Relaxed structures: I4/mmm Hf3Te2(001) on Cmcm ZrSi2(010)

1 cell of Hf3Te2(001) on 1 of ZrSi2(010), with [100] along [001]; the film is strained by +0.1% and −0.4% in the plane and +0.3% along its normal. The learned potential PET-MAD placed the film on the substrate, for up to three pairs of terminations. DFT then relaxed up to 6 Å on each side of the interface, with the rest of the substrate held and the rest of the film rigid, and the same atoms of each slab alone.

The strained slab of I4/mmm Hf3Te2(001) alone (6 Hf and 4 Te atoms), relaxed in r2SCAN+rVV10:
10
Lattice="3.6636 0 0 0 3.682 0 0 0 28.8" pbc="T T F"
Te 2.751 0.007 6.799
Hf 0.919 1.848 8.142
Hf 2.751 0.007 9.829
Hf 0.919 1.848 11.535
Te 2.751 0.007 12.854
Te 0.919 1.848 15.947
Hf 2.751 0.007 17.266
Hf 0.921 1.847 18.967
Hf 2.752 0.005 20.654
Te 0.924 1.847 21.978

The interface (6 Hf, 8 Si, 4 Te and 4 Zr atoms), relaxed in r2SCAN+rVV10:
22
Lattice="3.6636 0 0 0 3.682 0 0 0 44.8" pbc="T T F"
Si 2.745 1.839 7.26
Zr 0.913 3.681 7.849
Si 2.746 0.001 9.966
Si 0.916 1.842 9.963
Zr 2.748 1.841 12.114
Si 0.916 0 12.909
Si 2.748 0 14.45
Zr 0.916 1.841 15.245
Si 2.747 1.84 17.422
Si 0.915 3.682 17.417
Zr 2.747 3.681 19.528
Si 0.915 1.84 20.115
Te 2.748 0.002 22.609
Hf 0.917 1.843 23.962
Hf 2.748 0.002 25.652
Hf 0.917 1.843 27.353
Te 2.748 0.002 28.672
Te 0.917 1.843 31.764
Hf 2.748 0.002 33.083
Hf 0.919 1.841 34.785
Hf 2.75 0 36.471
Te 0.922 1.841 37.796

The interface (6 Hf, 8 Si, 4 Te and 4 Zr atoms), relaxed in r2SCAN+rVV10:
22
Lattice="3.6636 0 0 0 3.682 0 0 0 44.8" pbc="T T F"
Zr 2.744 3.681 7.097
Si 0.914 1.838 7.435
Si 2.747 1.84 9.122
Zr 0.915 3.68 10.03
Si 2.748 0 12.143
Si 0.916 1.841 12.141
Zr 2.748 1.841 14.28
Si 0.916 0 15.075
Si 2.748 0 16.624
Zr 0.915 1.841 17.345
Si 2.746 1.838 19.514
Si 0.917 0.002 19.626
Te 2.817 1.853 22.742
Hf 0.985 0.012 24.059
Hf 2.816 1.853 25.783
Hf 0.985 0.012 27.49
Te 2.817 1.853 28.808
Te 0.985 0.012 31.901
Hf 2.817 1.853 33.22
Hf 0.987 0.011 34.922
Hf 2.819 1.852 36.608
Te 0.99 0.011 37.932
